Relaxed structures from a DFT study of the aqueous equilibrium [Cu(C2H7NO)(H2O)]⁺ ⇌ [Cu(C2H7NO)(OH)] + H⁺; ligand, in any protonation state: ethanolamine

They can include metastable forms and fragments. Learned potentials proposed many of the starting structures.

A dissolved species (2 C, 1 Cu, 11 H, 1 N and 3 O atoms, charge +1, singlet), relaxed in B3LYP-D4 in a continuum of water:
18
pbc="F F F"
Cu 1.502 -0.179 -0.384
N -0.149 -1.047 -0.962
C -1.364 -0.219 -1.166
C -1.583 0.791 -0.054
O -1.631 0.199 1.248
H -0.347 -1.752 -0.244
H 0.027 -1.583 -1.816
H -1.256 0.331 -2.113
H -2.246 -0.876 -1.256
H -2.51 1.352 -0.256
H -0.749 1.51 -0.022
O 1.024 -0.027 1.975
O 3.294 0.591 -0.174
H -2.364 -0.435 1.299
H 1.263 -0.861 2.406
H 0.044 -0.057 1.886
H 3.384 1.203 0.576
H 3.662 1.06 -0.942

A dissolved species (2 C, 1 Cu, 13 H, 1 N and 4 O atoms, charge +1, singlet), relaxed in B3LYP-D4 in a continuum of water:
21
pbc="F F F"
Cu 1.249 -0.011 -0.309
N -0.286 -0.902 -1.214
C -1.611 -0.236 -1.228
C -1.997 0.332 0.127
O -1.953 -0.636 1.181
H -0.38 -1.808 -0.747
H -0.029 -1.131 -2.177
H -1.578 0.595 -1.948
H -2.385 -0.945 -1.57
H -3.004 0.776 0.056
H -1.295 1.124 0.425
O 0.697 -0.659 1.975
O 3.318 -0.041 -0.028
O 1.333 2.182 0.146
H -2.561 -1.366 0.987
H 1.053 -1.547 2.132
H -0.26 -0.798 1.796
H 3.741 0.811 -0.224
H 3.8 -0.689 -0.566
H 0.456 2.598 0.154
H 1.691 2.352 1.031

A dissolved species (2 C, 1 Cu, 11 H, 1 N and 3 O atoms, charge +1, singlet), relaxed in B3LYP-D4 in a continuum of water:
18
pbc="F F F"
Cu 1.225 0.592 -0.694
N -0.368 -0.365 -1.295
C -1.683 -0.002 -0.707
C -1.622 0.179 0.799
O -1.099 -0.962 1.487
H -0.181 -1.354 -1.098
H -0.442 -0.309 -2.314
H -2.015 0.946 -1.154
H -2.428 -0.775 -0.963
H -2.631 0.424 1.172
H -0.952 1.014 1.056
O 1.639 -0.654 1.324
O 2.746 1.799 -0.41
H -1.658 -1.737 1.316
H 2.126 -1.462 1.105
H 0.708 -0.944 1.459
H 3.16 2.182 -1.2
H 3.474 1.428 0.118

A dissolved species (2 C, 1 Cu, 9 H, 1 N and 2 O atoms, charge +1, singlet), relaxed in B3LYP-D4 in a continuum of water:
15
pbc="F F F"
Cu 1.216 0.685 -0.372
N 0.872 -0.986 0.568
C -0.492 -1.023 1.154
C -1.531 -0.583 0.141
O -1.229 0.758 -0.263
H 0.987 -1.768 -0.084
H 1.567 -1.138 1.303
H -0.506 -0.346 2.021
H -0.74 -2.037 1.506
H -2.532 -0.632 0.601
H -1.518 -1.253 -0.736
O 1.763 2.34 -1.234
H 2.673 2.371 -1.574
H 1.198 2.639 -1.966
H -1.729 0.974 -1.064

A dissolved species (2 C, 1 Cu, 11 H, 1 N and 3 O atoms, charge +1, singlet), relaxed in B3LYP-D4 in a continuum of water:
18
pbc="F F F"
Cu 0.378 -1.128 0.926
N 1.017 0.718 0.936
C 1.059 1.483 -0.337
C -0.313 1.728 -0.941
O -0.973 0.546 -1.401
H 1.963 0.697 1.327
H 0.462 1.245 1.618
H 1.524 2.468 -0.162
H 1.694 0.936 -1.051
H -0.985 2.18 -0.196
H -0.201 2.442 -1.774
O 0.279 -3.097 1.057
O -1.966 -0.978 0.617
H -0.434 0.114 -2.082
H -0.459 -3.498 0.567
H 1.071 -3.595 0.793
H -2.354 -1.807 0.298
H -1.764 -0.455 -0.196

A dissolved species (2 C, 1 Cu, 13 H, 1 N and 4 O atoms, charge +1, singlet), relaxed in B3LYP-D4 in a continuum of water:
21
pbc="F F F"
Cu -1.332 0.671 0.161
N 0.404 1.606 -0.004
C 1.644 0.97 0.51
C 2.096 -0.231 -0.296
O 1.199 -1.343 -0.137
H 0.547 1.857 -0.987
H 0.287 2.502 0.478
H 2.472 1.698 0.485
H 1.483 0.684 1.559
H 2.168 0.032 -1.366
H 3.099 -0.521 0.055
O -1.182 -1.089 -1.522
O -3.328 0.43 0.359
O -0.815 -1.082 1.764
H 1.661 -2.162 -0.373
H -0.279 -1.268 -1.175
H -1.04 -0.679 -2.388
H -3.702 -0.161 -0.316
H -3.86 1.24 0.309
H -0.052 -1.364 1.216
H -1.47 -1.79 1.668

A dissolved species (2 C, 1 Cu, 13 H, 1 N and 4 O atoms, charge +1, singlet), relaxed in B3LYP-D4 in a continuum of water:
21
pbc="F F F"
Cu -1.337 0.682 0.167
N 0.4 1.612 -0.014
C 1.639 0.983 0.511
C 2.098 -0.223 -0.284
O 1.199 -1.333 -0.127
H 0.545 1.848 -1.001
H 0.284 2.516 0.453
H 2.465 1.713 0.486
H 1.472 0.703 1.562
H 2.18 0.035 -1.355
H 3.097 -0.511 0.078
O -1.166 -1.075 -1.539
O -3.331 0.463 0.394
O -0.836 -1.085 1.747
H 1.66 -2.153 -0.358
H -0.268 -1.252 -1.179
H -1.012 -0.654 -2.399
H -3.678 -0.316 -0.072
H -3.873 1.206 0.082
H -0.061 -1.356 1.209
H -1.479 -1.802 1.638

A dissolved species with 12 outer waters (2 C, 1 Cu, 33 H, 1 N and 14 O atoms, charge +1, singlet), relaxed in B3LYP-D4 in a continuum of water:
51
pbc="F F F"
Cu 0.584 -1.278 0.658
N 0.302 -2.327 2.273
C -1.124 -2.38 2.678
C -2.028 -2.627 1.484
O -1.855 -1.556 0.557
H 0.645 -3.278 2.108
H 0.866 -1.953 3.049
H -1.379 -1.413 3.137
H -1.289 -3.168 3.429
H -3.076 -2.68 1.825
H -1.773 -3.585 1.001
O 1.081 -0.308 -0.931
H 2.001 0.087 -0.921
H 0.459 0.448 -1.156
H -2.13 -1.81 -0.364
O 1.381 4.229 1.153
H 1.874 4.171 1.985
H 0.661 3.555 1.232
O 3.472 0.843 -0.938
H 3.975 0.672 -0.126
H 3.287 1.816 -0.929
O 0.337 -4.366 -1.033
H 1.267 -4.455 -0.775
H 0.33 -3.622 -1.675
O -3.079 0.85 -1.866
H -3.23 0.923 -0.887
H -3.797 1.342 -2.291
O -0.589 2.29 1.161
H -0.151 1.537 1.588
H -0.53 2.098 0.189
O -0.506 1.709 -1.484
H -0.094 2.354 -2.113
H -1.414 1.492 -1.797
O 0.884 3.495 -2.984
H 1.642 3.543 -2.352
H 1.254 3.115 -3.795
O 2.814 3.498 -1.024
H 2.335 3.789 -0.201
H 3.557 4.112 -1.127
O 1.8 -1.06 4.547
H 2.178 -0.219 4.244
H 2.568 -1.571 4.845
O -3.098 0.845 0.863
H -2.67 -0.047 0.855
H -2.361 1.453 1.075
O -2.484 -1.883 -2.032
H -2.732 -0.937 -2.126
H -1.579 -1.956 -2.41
O 0.19 -2.171 -2.747
H 0.589 -2.149 -3.63
H 0.638 -1.468 -2.221

A dissolved species with 12 outer waters (2 C, 1 Cu, 35 H, 1 N and 15 O atoms, charge +1, singlet), relaxed in B3LYP-D4 in a continuum of water:
54
pbc="F F F"
Cu -0.478 1.204 -0.573
N -1.105 0.092 -2.007
C -2.557 0.049 -2.301
C -3.387 -0.2 -1.059
O -3.048 -1.461 -0.48
H -0.778 -0.854 -1.795
H -0.576 0.365 -2.844
H -2.854 1.018 -2.727
H -2.759 -0.731 -3.054
H -4.455 -0.184 -1.337
H -3.212 0.606 -0.323
O -0.813 -1.63 1.199
O 0.269 2.212 0.866
H -3.613 -1.602 0.328
H -0.077 -1.949 0.634
H -1.563 -1.511 0.575
H 0.364 3.197 0.719
H 1.212 1.876 0.976
O 2.134 -0.065 3.401
H 1.157 0.058 3.334
H 2.263 -1.024 3.457
O -1.487 -3.324 -1.849
H -2.125 -2.75 -1.365
H -1.763 -4.232 -1.656
O -4.458 -1.63 1.803
H -4.049 -0.908 2.346
H -4.277 -2.447 2.291
O 0.896 4.778 0.551
H 0.73 5.132 -0.336
H 1.861 4.553 0.566
O -3.344 0.469 3.159
H -3.588 0.537 4.094
H -2.355 0.476 3.146
O 2.698 1.19 1.026
H 2.614 0.651 1.85
H 2.637 0.567 0.258
O -0.586 0.411 2.907
H -0.404 1.197 2.355
H -0.636 -0.335 2.248
O 2.44 -0.372 -1.213
H 3.347 -0.7 -1.42
H 1.895 -1.18 -1.067
O 1.431 0.786 -3.533
H 1.751 0.247 -4.271
H 1.819 0.367 -2.728
O 0.924 -2.637 -0.735
H 0.11 -2.959 -1.201
H 1.441 -3.43 -0.527
O 3.467 3.845 0.774
H 4.038 3.941 -0.004
H 3.291 2.878 0.846
O 5.023 -1.168 -1.777
H 5.442 -1.612 -1.023
H 5.093 -1.807 -2.504

A dissolved species with 12 outer waters (2 C, 1 Cu, 37 H, 1 N and 16 O atoms, charge +1, singlet), relaxed in B3LYP-D4 in a continuum of water:
57
pbc="F F F"
Cu -0.184 -0.024 0.856
N 1.558 0.824 0.661
C 2.813 0.042 0.737
C 2.968 -0.961 -0.392
O 2.04 -2.045 -0.279
H 1.541 1.366 -0.213
H 1.568 1.53 1.403
H 3.678 0.725 0.69
H 2.85 -0.476 1.707
H 2.828 -0.456 -1.365
H 3.995 -1.357 -0.361
O -0.182 -1.936 -1.924
O -2.116 -0.315 1.009
O 0.445 -2.163 1.924
H 2.461 -2.872 -0.626
H 0.604 -1.94 -1.328
H -0.208 -1.034 -2.321
H -2.364 -1.121 0.483
H -2.616 0.441 0.597
H 1.088 -2.268 1.186
H -0.239 -2.866 1.811
O -1.108 3.472 0.082
H -1.902 2.903 -0.023
H -0.776 3.287 0.992
O 0.711 -0.74 4.214
H 0.694 -1.289 3.39
H 1.497 -0.18 4.124
O -3.271 1.738 -0.261
H -3.279 1.363 -1.184
H -4.181 2.009 -0.069
O -1.508 0.819 3.686
H -1.912 0.363 2.925
H -0.738 0.249 3.932
O -0.391 0.571 -3.059
H -0.092 0.637 -3.979
H 0.051 1.325 -2.573
O 3.229 -4.288 -1.218
H 3.046 -5.059 -0.658
H 2.893 -4.537 -2.094
O -2.398 -2.487 -0.545
H -1.598 -2.301 -1.117
H -3.137 -2.668 -1.145
O -3.097 0.607 -2.697
H -2.121 0.589 -2.864
H -3.349 -0.324 -2.597
O 0.752 2.548 -1.677
H 1.066 3.296 -2.232
H 0.077 2.926 -1.055
O -1.508 -4.065 1.503
H -1.939 -3.584 0.757
H -2.168 -4.075 2.213
O -0.12 2.948 2.617
H -0.642 2.21 3.021
H -0.244 3.7 3.215
O 1.692 4.589 -3.326
H 0.976 5.134 -3.689
H 2.266 5.22 -2.864

A dissolved species with 12 outer waters (2 C, 1 Cu, 37 H, 1 N and 16 O atoms, charge +1, singlet), relaxed in B3LYP-D4 in a continuum of water:
57
pbc="F F F"
Cu -0.501 -0.135 0.074
N -1.285 -1.199 -1.381
C -2.74 -1.457 -1.458
C -3.356 -1.852 -0.127
O -2.753 -2.998 0.476
H -0.792 -2.093 -1.337
H -0.994 -0.771 -2.269
H -3.238 -0.537 -1.798
H -2.941 -2.24 -2.209
H -4.434 -2.03 -0.284
H -3.251 -1.024 0.594
O -0.43 -2.374 1.741
O 1.724 -0.843 -0.505
H -2.385 -3.615 -0.202
H 0.199 -2.832 1.144
H -1.317 -2.604 1.37
H 1.91 -0.334 -1.328
H 2.348 -0.521 0.184
O -0.155 1.263 1.417
H 0.688 1.751 1.228
H -0.857 1.972 1.371
O -1.873 3.29 1.031
H -1.93 3.142 0.062
H -1.213 4.016 1.119
O -1.583 2.528 -1.718
H -1.695 1.613 -1.411
H -0.612 2.688 -1.66
O 1.169 2.988 -1.581
H 1.584 2.908 -0.688
H 1.475 3.833 -1.945
O 0.28 -2.256 4.327
H 0.908 -2.967 4.524
H -0.015 -2.418 3.392
O 2.2 2.526 0.895
H 2.436 3.222 1.528
H 2.765 1.744 1.116
O 1.389 0.167 3.577
H 1.045 -0.698 3.904
H 0.687 0.51 2.988
O -1.238 -4.664 -1.105
H -0.356 -4.275 -0.901
H -1.318 -4.614 -2.07
O 1.899 0.674 -2.795
H 1.734 1.576 -2.42
H 2.703 0.749 -3.331
O -0.646 0.445 -3.93
H 0.287 0.502 -3.623
H -1.075 1.21 -3.512
O 1.156 -3.466 -0.307
H 1.959 -3.996 -0.196
H 1.459 -2.538 -0.488
O 3.224 0.126 1.597
H 2.641 0.039 2.399
H 4.115 -0.14 1.867
O 0.191 5.147 1.202
H 0.818 4.811 0.543
H -0.01 6.05 0.909

A dissolved species (2 C, 1 Cu, 8 H, 1 N and 2 O atoms, singlet), relaxed in B3LYP-D4 in a continuum of water:
14
pbc="F F F"
Cu 0.002 -0.187 1.978
N -0.337 0.96 0.463
C 0.415 0.695 -0.789
C 0.167 -0.709 -1.313
O -1.209 -0.953 -1.602
H -0.162 1.927 0.754
H -1.341 0.926 0.257
H 1.49 0.815 -0.586
H 0.13 1.434 -1.558
H 0.457 -1.452 -0.554
H 0.791 -0.872 -2.208
O 0.292 -1.328 3.4
H -1.481 -0.385 -2.339
H 0.786 -0.871 4.097

A dissolved species (2 C, 1 Cu, 8 H, 1 N and 2 O atoms, singlet), relaxed in B3LYP-D4 in a continuum of water:
14
pbc="F F F"
Cu 1.892 -0.356 -0.16
N 0.525 0.979 -0.433
C -0.857 0.507 -0.706
C -1.375 -0.4 0.389
O -1.429 0.332 1.614
H 0.509 1.59 0.39
H 0.823 1.585 -1.204
H -0.855 -0.049 -1.654
H -1.529 1.375 -0.819
H -2.379 -0.762 0.105
H -0.71 -1.277 0.498
O 3.167 -1.655 0.153
H -1.655 -0.276 2.333
H 3.873 -1.593 -0.507

A dissolved species (2 C, 1 Cu, 8 H, 1 N and 2 O atoms, singlet), relaxed in B3LYP-D4 in a continuum of water:
14
pbc="F F F"
Cu 0.916 0.704 -1.455
N 0.918 -0.678 -0.107
C -0.394 -1.164 0.394
C -1.282 -0.033 0.884
O -0.733 0.67 1.999
H 1.445 -1.477 -0.474
H 1.475 -0.344 0.687
H -0.908 -1.681 -0.43
H -0.232 -1.891 1.207
H -1.493 0.67 0.057
H -2.239 -0.461 1.218
O 0.853 2.009 -2.758
H -0.062 1.295 1.684
H 1.736 2.379 -2.906

A dissolved species (2 C, 1 Cu, 8 H, 1 N and 2 O atoms, singlet), relaxed in B3LYP-D4 in a continuum of water:
14
pbc="F F F"
Cu 1.025 0.591 -1.555
N 1.007 -0.665 -0.088
C -0.312 -1.153 0.391
C -1.212 -0.018 0.828
O -0.606 0.657 1.931
H 1.576 -1.474 -0.358
H 1.509 -0.242 0.699
H -0.801 -1.698 -0.429
H -0.165 -1.855 1.229
H -1.368 0.685 -0.011
H -2.194 -0.434 1.116
O 1.003 1.733 -3.006
H -1.128 1.445 2.142
H 1.666 2.43 -2.891

A dissolved species (2 C, 1 Cu, 8 H, 1 N and 2 O atoms, singlet), relaxed in B3LYP-D4 in a continuum of water:
14
pbc="F F F"
Cu -0.322 1.716 -0.946
N 0.354 0.839 0.635
C -0.233 -0.475 0.998
C -0.045 -1.504 -0.102
O 1.33 -1.743 -0.402
H 1.369 0.728 0.533
H 0.238 1.482 1.424
H 0.227 -0.843 1.932
H -1.31 -0.34 1.182
H -0.552 -2.439 0.192
H -0.505 -1.146 -1.038
O -0.954 2.506 -2.49
H 1.753 -2.148 0.371
H -1.35 3.367 -2.288

A dissolved species (2 C, 1 Cu, 8 H, 1 N and 2 O atoms, singlet), relaxed in B3LYP-D4 in a continuum of water:
14
pbc="F F F"
Cu -0.533 1.517 0.835
N 0.635 -0.007 1.061
C 0.972 -0.784 -0.158
C -0.264 -1.316 -0.865
O -1.129 -0.293 -1.354
H 0.218 -0.64 1.754
H 1.503 0.323 1.493
H 1.54 -0.129 -0.837
H 1.616 -1.64 0.103
H -0.867 -1.92 -0.169
H 0.062 -1.975 -1.688
O -1.654 2.973 0.609
H -0.66 0.221 -2.03
H -1.436 3.669 1.246

A dissolved species (2 C, 1 Cu, 8 H, 1 N and 2 O atoms, singlet), relaxed in B3LYP-D4 in a continuum of water:
14
pbc="F F F"
Cu -0.949 0.243 1.56
N -0.583 0.993 -0.18
C -0.174 0.083 -1.281
C 1.173 -0.58 -1.037
O 1.174 -1.519 0.038
H 0.119 1.736 -0.084
H -1.44 1.479 -0.464
H -0.954 -0.683 -1.404
H -0.103 0.651 -2.224
H 1.949 0.188 -0.873
H 1.443 -1.14 -1.945
O -1.292 -0.532 3.199
H -1.64 0.129 3.816
H 1.279 -1.048 0.878

A dissolved species with 12 outer waters (2 C, 1 Cu, 32 H, 1 N and 14 O atoms, singlet), relaxed in B3LYP-D4 in a continuum of water:
50
pbc="F F F"
Cu 0.166 0.989 -2.513
N -1.249 2.256 -2.199
C -2.624 1.882 -2.624
C -2.995 0.467 -2.222
O -2.983 0.296 -0.804
H -1.265 2.461 -1.192
H -1.001 3.144 -2.645
H -2.681 1.955 -3.72
H -3.347 2.597 -2.199
H -4.003 0.248 -2.615
H -2.291 -0.247 -2.684
O 1.511 -0.277 -2.735
H -2.451 -0.511 -0.59
H 2.037 -0.124 -3.533
O -0.5 2.597 4.421
H -0.572 1.955 5.143
H -1.428 2.734 4.103
O -2.969 3.013 3.264
H -2.727 2.731 2.343
H -3.648 2.384 3.552
O 4.375 -2.58 -0.566
H 4.847 -2.81 0.248
H 3.593 -3.194 -0.597
O 2.667 2.106 0.763
H 2.812 1.223 0.339
H 3.451 2.257 1.312
O 2.132 -4.112 -0.683
H 1.745 -4.005 0.216
H 1.523 -3.61 -1.283
O -1.421 -1.864 -0.336
H -0.669 -1.563 0.247
H -1.856 -2.581 0.148
O 0.301 1.492 2.027
H 1.165 1.826 1.685
H 0.158 1.872 2.926
O 2.758 -0.339 -0.427
H 2.353 -0.309 -1.348
H 3.417 -1.072 -0.441
O -2.009 2.317 0.81
H -2.405 1.562 0.315
H -1.148 1.986 1.164
O 0.662 -1.055 1.142
H 1.434 -0.836 0.554
H 0.464 -0.207 1.606
O 0.419 -2.7 -2.321
H 0.841 -1.821 -2.532
H -0.299 -2.472 -1.693
O 1.054 -3.652 1.869
H 0.922 -2.68 1.748
H 1.734 -3.731 2.555

A dissolved species with 12 outer waters (2 C, 1 Cu, 34 H, 1 N and 15 O atoms, singlet), relaxed in B3LYP-D4 in a continuum of water:
53
pbc="F F F"
Cu 1.052 -0.637 2.18
N 1.494 -1.081 0.364
C 1.23 -2.445 -0.152
C -0.167 -2.942 0.18
O -1.182 -2.084 -0.34
H 2.492 -0.863 0.232
H 0.997 -0.403 -0.221
H 1.96 -3.135 0.297
H 1.382 -2.458 -1.244
H -0.289 -3.025 1.274
H -0.296 -3.946 -0.254
O 0.546 -0.134 3.903
O -2.367 -0.689 1.541
H -1.591 -1.551 0.406
H 1.234 -0.294 4.564
H -2.018 0.23 1.449
H -2.176 -0.955 2.473
O 4.379 -0.155 0.019
H 4.583 0.323 0.836
H 3.932 0.511 -0.562
O -0.464 2.303 3.721
H 0.248 2.956 3.781
H -0.018 1.41 3.842
O 0.268 2.017 -0.904
H 1.237 1.925 -1.034
H -0.113 1.26 -1.411
O -3.455 0.263 -2.475
H -3.598 0.827 -1.68
H -3.612 -0.662 -2.177
O 4.192 3.506 -3.015
H 5.157 3.483 -2.919
H 3.938 4.385 -2.693
O 1.754 -0.321 -3.351
H 0.817 -0.299 -3.039
H 2.058 -1.221 -3.159
O -1.753 -1.407 4.139
H -0.867 -0.932 4.149
H -2.305 -0.937 4.782
O -1.449 1.875 1.203
H -1.077 2.122 2.086
H -0.713 1.942 0.546
O -3.78 1.974 -0.287
H -2.99 1.987 0.303
H -4.508 1.681 0.282
O -0.752 -0.165 -2.251
H -0.842 -0.884 -1.579
H -1.687 0.066 -2.473
O -3.574 -2.431 -1.657
H -3.496 -3.014 -2.428
H -2.688 -2.459 -1.224
O 2.925 1.468 -1.615
H 2.577 0.835 -2.29
H 3.377 2.183 -2.118
